Relaxed point defects in AlGaSb2 (I-42d)

Each is one defect in a periodic cell, named by the atoms that it adds and removes. Nearby atoms may have rearranged, and its site needn't be the most stable one. Unless it was free, the lattice is the bulk crystal's, which may come from another functional.

Sb in place of one Ga atom (Al32Ga31Sb65, charge +2), relaxed in r2SCAN+rVV10:
128
Lattice="0 -12.2822 -12.2277 -12.2822 0 -12.2277 12.2822 0 -12.2277" pbc="T T T"
Sb -1.663 -10.654 -32.215
Sb -4.653 -10.75 -29.041
Sb -1.521 -7.649 -29.043
Sb 1.616 -10.646 -28.916
Al -3.118 -12.223 -27.461
Ga -0.065 -9.161 -27.457
Sb -7.678 -10.734 -25.987
Sb 4.613 -10.719 -25.979
Sb -4.61 -7.693 -25.98
Sb 1.547 -7.688 -25.972
Sb -1.529 -4.589 -25.989
Sb -1.539 -10.729 -25.948
Al -6.134 -12.269 -24.457
Al 6.142 -6.142 -24.453
Ga -3.085 -9.199 -24.436
Ga 3.068 -9.221 -24.442
Al -6.141 -6.143 -24.448
Al -0.013 -6.141 -24.45
Sb -10.733 -10.746 -22.955
Sb -1.55 -1.54 -22.955
Sb -4.589 -10.75 -22.918
Sb 1.551 -10.748 -22.916
Sb 7.676 -10.731 -22.946
Sb -7.692 -7.679 -22.926
Sb -1.548 -7.679 -22.92
Sb 4.594 -7.682 -22.93
Sb -4.59 -4.608 -22.926
Sb 1.569 -4.616 -22.937
Ga -9.152 -12.225 -21.457
Ga -3.063 -12.276 -21.391
Al -6.133 -9.202 -21.401
Al -0.004 -9.215 -21.391
Al 6.131 -9.219 -21.391
Ga -3.081 -6.152 -21.405
Ga 3.07 -6.158 -21.399
Al -6.149 -3.084 -21.401
Al -0.05 -3.12 -21.442
Sb 1.665 -1.635 -19.991
Sb -7.653 -10.766 -19.863
Sb -1.533 -10.762 -19.865
Sb 4.594 -10.764 -19.873
Sb -4.604 -7.661 -19.865
Sb 1.542 -7.671 -19.871
Sb 7.671 -7.653 -19.886
Sb -10.747 -7.642 -19.866
Sb -7.679 -4.624 -19.865
Sb -1.534 -4.645 -19.866
Sb 4.614 -4.633 -19.887
Sb -4.627 -1.522 -19.864
Al -9.172 -9.174 -18.381
Al -3.108 -3.113 -18.38
Sb 0.003 -0.004 -18.356
Al -3.068 -9.213 -18.342
Al 3.07 -9.216 -18.333
Al 9.162 -9.168 -18.281
Ga -0.001 -6.172 -18.343
Ga -6.142 -6.142 -18.346
Ga 6.142 -6.143 -18.329
Al 3.122 -3.119 -18.283
Al 9.214 -3.07 -18.333
Sb 1.521 -10.754 -16.817
Sb -4.612 -10.746 -16.812
Sb -7.655 -7.672 -16.802
Sb -1.521 -7.685 -16.81
Sb 4.619 -7.677 -16.815
Sb -10.761 -4.602 -16.81
Sb -4.626 -4.615 -16.802
Sb 1.521 -4.636 -16.817
Sb 7.664 -4.608 -16.815
Sb -7.67 -1.539 -16.811
Sb 4.652 -1.536 -16.812
Sb -1.614 -1.637 -16.688
Al 3.069 -12.28 -15.284
Ga -6.129 -9.215 -15.289
Ga 0.008 -9.219 -15.294
Ga 6.128 -9.2 -15.273
Al -3.067 -6.151 -15.284
Al 3.082 -6.15 -15.269
Al -9.214 -6.136 -15.284
Al 9.2 -6.134 -15.268
Ga -6.151 -3.071 -15.29
Ga 6.154 -3.085 -15.274
Al 9.214 -0.005 -15.284
Ga 0.065 -3.125 -15.229
Al 3.118 -0.061 -15.232
Sb -1.532 -10.732 -13.768
Sb -4.607 -7.692 -13.756
Sb 1.531 -7.697 -13.762
Sb -7.673 -4.594 -13.758
Sb 4.61 -4.592 -13.753
Sb -10.749 -1.554 -13.768
Sb -4.609 -1.568 -13.752
Sb 7.679 -1.551 -13.759
Sb -1.544 -4.6 -13.745
Sb 1.54 -1.557 -13.72
Ga -3.064 -9.217 -12.244
Ga 3.081 -9.2 -12.241
Al 0.015 -6.145 -12.223
Ga -9.215 -3.069 -12.245
Ga -3.063 -3.067 -12.215
Ga 3.087 -3.088 -12.208
Ga 9.2 -3.087 -12.242
Al 0 -0.002 -12.199
Al 6.136 -0.017 -12.228
Sb -1.563 -7.672 -10.71
Sb -4.589 -4.606 -10.702
Sb 1.549 -4.607 -10.692
Sb -7.675 -1.553 -10.719
Sb -1.551 -1.538 -10.687
Sb 4.59 -1.537 -10.69
Al 0.05 -9.169 -9.212
Ga -3.065 -6.13 -9.172
Ga 3.081 -6.135 -9.177
Al -6.128 -3.067 -9.165
Al 0.004 -3.07 -9.163
Ga 9.152 -0.059 -9.23
Ga 3.063 -0.01 -9.164
Sb -1.539 -4.616 -7.643
Sb -4.593 -1.523 -7.645
Sb 1.533 -1.522 -7.637
Ga 0.002 -6.116 -6.115
Al 3.068 -3.072 -6.115
Ga -6.11 -0.003 -6.113
Ga 0 -0.001 -6.114
Ga 6.111 -0.003 -6.115
Sb -1.52 -1.532 -4.589
Ga -0.006 -3.067 -3.066
Al 0 -0.002 -0.022

One interstitial Al atom (Al33Ga32Sb64, charge +3), relaxed in r2SCAN+rVV10:
129
Lattice="0 -12.2822 -12.2277 -12.2822 0 -12.2277 12.2822 0 -12.2277" pbc="T T T"
Ga -3.063 -12.275 -33.609
Al -0.002 -9.219 -33.627
Sb -1.531 -10.764 -32.092
Al -3.074 -9.219 -30.565
Al 3.072 -9.216 -30.566
Ga 0.001 -6.144 -30.569
Sb -4.613 -10.756 -29.036
Sb 1.513 -10.747 -29.05
Sb -1.512 -7.689 -29.049
Al 3.058 -12.269 -27.516
Ga -6.141 -9.242 -27.501
Ga 0.002 -9.217 -27.511
Al -3.057 -6.166 -27.518
Sb -7.671 -10.745 -25.976
Sb -1.534 -10.735 -25.992
Sb 4.587 -10.717 -26
Sb -4.588 -7.711 -25.998
Sb 1.536 -7.696 -25.992
Sb -1.508 -4.622 -26.011
Al 6.141 -12.202 -24.452
Ga -9.207 -9.238 -24.457
Ga -3.082 -9.245 -24.453
Ga 3.081 -9.186 -24.452
Ga -2.96 -3.071 -24.461
Al -6.144 -6.23 -24.446
Al 0.03 -6.14 -24.445
Sb 1.533 -10.729 -22.961
Sb -1.53 -7.706 -22.962
Sb -10.731 -10.752 -22.923
Sb -4.594 -10.76 -22.925
Sb 7.711 -10.739 -22.909
Sb -7.713 -7.697 -22.906
Sb 4.593 -7.67 -22.923
Sb -4.551 -4.645 -22.884
Sb 1.564 -4.606 -22.926
Sb -1.532 -1.518 -22.898
Al -6.141 -9.235 -21.4
Al 0.002 -9.216 -21.364
Al 6.141 -9.198 -21.402
Ga -9.222 -6.162 -21.379
Ga 3.075 -6.14 -21.397
Al 0.023 -3.081 -21.397
Ga 2.943 -12.147 -21.264
Ga -2.936 -6.287 -21.264
Al -6.143 -3.076 -21.308
Sb -7.689 -10.765 -19.876
Sb -1.543 -10.772 -19.871
Sb -10.755 -7.672 -19.865
Sb 1.547 -7.659 -19.87
Sb 7.688 -7.669 -19.875
Sb -7.696 -4.646 -19.851
Sb 4.608 -4.623 -19.876
Sb -4.59 -1.507 -19.852
Sb 1.535 -1.516 -19.871
Sb 4.639 -10.748 -19.841
Sb -4.635 -7.684 -19.843
Sb -1.517 -4.601 -19.845
Ga 6.139 -6.148 -18.37
Al 3.07 -3.08 -18.36
Ga -0.003 -12.267 -18.335
Al -3.053 -9.221 -18.327
Al 3.056 -9.211 -18.327
Ga 0.007 -6.169 -18.33
Ga -6.139 -6.136 -18.311
Al -9.201 -3.073 -18.31
Al -3.081 -3.08 -18.313
Ga -6.142 -0.016 -18.308
Ga -0.002 -0.008 -18.341
Sb 1.526 -10.757 -16.805
Sb -4.651 -10.74 -16.824
Sb -7.67 -7.679 -16.813
Sb -1.522 -7.677 -16.802
Sb 4.655 -7.695 -16.821
Sb -10.758 -4.621 -16.813
Sb -4.623 -4.61 -16.795
Sb 1.511 -4.589 -16.818
Sb 7.693 -4.645 -16.839
Sb -7.659 -1.542 -16.792
Sb -1.524 -1.533 -16.813
Sb 4.592 -1.505 -16.838
Al -2.973 -12.187 -15.386
Al 2.983 -6.247 -15.378
Ga 6.143 -3.074 -15.406
Ga -6.139 -9.192 -15.279
Ga 0.004 -9.217 -15.293
Al -9.204 -6.139 -15.274
Al -3.073 -6.146 -15.274
Ga -12.25 -3.069 -15.28
Ga -6.139 -3.075 -15.268
Ga -0.029 -3.083 -15.282
Al -9.21 -0.005 -15.273
Al -3.075 -0.012 -15.273
Sb -4.611 -7.69 -13.75
Sb -7.673 -4.593 -13.751
Sb 4.574 -4.625 -13.789
Sb 1.507 -1.529 -13.782
Sb 7.71 -1.518 -13.797
Sb -1.523 -10.724 -13.737
Sb 1.528 -7.709 -13.733
Sb -1.545 -4.593 -13.749
Sb -10.737 -1.557 -13.747
Sb -4.607 -1.556 -13.75
Ga -3.075 -9.199 -12.232
Al -6.141 -6.137 -12.221
Al -0.02 -6.147 -12.229
Ga -9.199 -3.074 -12.225
Ga -3.082 -3.078 -12.226
Ga 2.954 -3.083 -12.23
Al 6.151 -3.075 -12.217
Al -12.265 -0.006 -12.229
Al -6.142 -0.015 -12.22
Al -0.031 -0.01 -12.217
Sb -1.552 -7.686 -10.696
Sb -4.589 -4.611 -10.697
Sb 1.528 -4.637 -10.668
Sb -7.691 -1.543 -10.696
Sb -1.566 -1.544 -10.699
Sb 4.55 -1.512 -10.663
Ga -3.071 -6.146 -9.179
Al -6.14 -3.077 -9.175
Al -0.026 -3.069 -9.17
Ga -9.21 -0.01 -9.178
Ga -3.074 -0.004 -9.172
Sb -4.606 -1.525 -7.652
Sb -1.535 -4.637 -7.645
Sb 1.521 -1.552 -7.621
Al -3.07 -3.071 -6.137
Ga -6.137 -0.002 -6.145
Sb -1.505 -1.567 -4.595

Ga in place of one Sb atom (Al32Ga33Sb63, charge -2), relaxed in r2SCAN+rVV10:
128
Lattice="0 -12.2822 -12.2277 -12.2822 0 -12.2277 12.2822 0 -12.2277" pbc="T T T"
Sb -1.516 -10.739 -32.116
Al -3.061 -9.231 -30.575
Sb 1.525 -10.756 -29.064
Sb -1.515 -7.676 -29.051
Sb -4.622 -10.746 -29.04
Al -9.205 -12.277 -27.471
Ga -6.157 -9.243 -27.491
Ga 0.007 -9.223 -27.528
Al -3.065 -6.148 -27.509
Sb -1.534 -10.734 -25.987
Sb 4.613 -10.736 -25.988
Sb -4.612 -7.693 -25.987
Sb 1.532 -7.695 -25.988
Sb -1.533 -4.588 -25.988
Sb -7.712 -10.692 -25.944
Ga -3.082 -9.22 -24.454
Ga 3.075 -9.213 -24.46
Al 0.002 -6.137 -24.451
Al 6.151 -12.28 -24.447
Al -6.151 -6.156 -24.434
Ga -3.06 -3.067 -24.439
Al -12.181 -12.179 -24.336
Ga -9.366 -9.359 -24.292
Sb -7.709 -7.707 -22.961
Sb -1.531 -1.528 -22.952
Ga -10.791 -10.748 -22.937
Sb -4.612 -10.747 -22.929
Sb 1.551 -10.747 -22.927
Sb 7.71 -10.747 -22.928
Sb -1.552 -7.681 -22.929
Sb 4.593 -7.679 -22.924
Sb -4.592 -4.609 -22.928
Sb 1.55 -4.591 -22.934
Ga -9.379 -12.125 -21.555
Al -12.163 -9.332 -21.501
Ga -3.083 -12.28 -21.405
Al -6.171 -9.205 -21.39
Al -0.001 -9.211 -21.392
Al 6.153 -9.217 -21.397
Ga -9.194 -6.178 -21.401
Ga -3.074 -6.144 -21.391
Ga 3.066 -6.131 -21.404
Al -6.137 -3.075 -21.389
Al 0.001 -3.049 -21.388
Ga -3.038 -0.007 -21.396
Sb -7.708 -10.794 -19.915
Sb -1.538 -10.765 -19.87
Sb 4.607 -10.762 -19.867
Sb -10.761 -7.687 -19.897
Sb -4.606 -7.67 -19.869
Sb 1.54 -7.662 -19.868
Sb 7.689 -7.66 -19.874
Sb -7.681 -4.623 -19.87
Sb -1.533 -4.621 -19.873
Sb 4.607 -4.614 -19.872
Sb -4.599 -1.518 -19.872
Sb 1.569 -1.501 -19.903
Ga -6.159 -12.251 -18.365
Al -9.199 -9.218 -18.374
Ga -12.251 -6.157 -18.358
Al 3.049 -3.06 -18.353
Ga -0.001 -0.018 -18.379
Ga 0.004 -12.279 -18.332
Al -3.07 -9.21 -18.332
Al 3.071 -9.214 -18.326
Ga -6.141 -6.143 -18.341
Ga -0.004 -6.142 -18.338
Ga 6.139 -6.147 -18.348
Al -9.206 -3.072 -18.331
Al -3.07 -3.074 -18.337
Ga -6.138 -0.008 -18.336
Sb -4.619 -10.754 -16.814
Sb 1.521 -10.748 -16.797
Sb -7.667 -7.681 -16.818
Sb -1.515 -7.682 -16.805
Sb 4.627 -7.677 -16.803
Sb -10.763 -4.607 -16.812
Sb -4.619 -4.61 -16.81
Sb 1.526 -4.612 -16.813
Sb 7.663 -4.609 -16.814
Sb -7.668 -1.527 -16.801
Sb -1.519 -1.533 -16.815
Sb 4.624 -1.533 -16.827
Al -3.061 -12.269 -15.273
Ga -6.135 -9.205 -15.29
Ga 0.004 -9.202 -15.25
Al 3.053 -6.156 -15.268
Al -9.207 -6.14 -15.283
Al -3.068 -6.143 -15.277
Ga -12.255 -3.057 -15.27
Ga -6.14 -3.071 -15.282
Ga -0.006 -3.078 -15.289
Ga 6.138 -3.067 -15.285
Al -3.075 -0.007 -15.284
Al 3.07 0 -15.293
Sb -7.68 -4.587 -13.75
Sb 4.611 -4.598 -13.757
Sb 1.536 -1.553 -13.759
Sb 7.681 -1.553 -13.755
Sb -1.508 -10.765 -13.743
Sb -4.601 -7.696 -13.747
Sb 1.576 -7.722 -13.728
Sb -1.528 -4.599 -13.747
Sb -10.776 -1.523 -13.73
Sb -4.615 -1.544 -13.748
Ga -3.031 -9.213 -12.234
Al 0.006 -6.176 -12.232
Al -6.139 -6.138 -12.226
Ga -3.075 -3.074 -12.234
Ga 3.065 -3.085 -12.225
Ga -9.201 -3.033 -12.228
Al -6.182 -0.006 -12.228
Al -0.001 -0.004 -12.226
Sb -1.514 -7.711 -10.672
Sb -4.594 -4.602 -10.693
Sb 1.552 -4.624 -10.695
Sb -7.727 -1.502 -10.66
Sb -1.55 -1.54 -10.698
Sb 4.593 -1.542 -10.701
Ga -3.052 -6.157 -9.203
Al -6.158 -3.053 -9.192
Al 0.003 -3.082 -9.168
Ga 3.075 -0.004 -9.169
Sb -1.535 -4.633 -7.642
Sb -4.613 -1.521 -7.642
Sb 1.537 -1.522 -7.64
Al -3.067 -3.07 -6.117
Sb -1.519 -1.539 -4.58
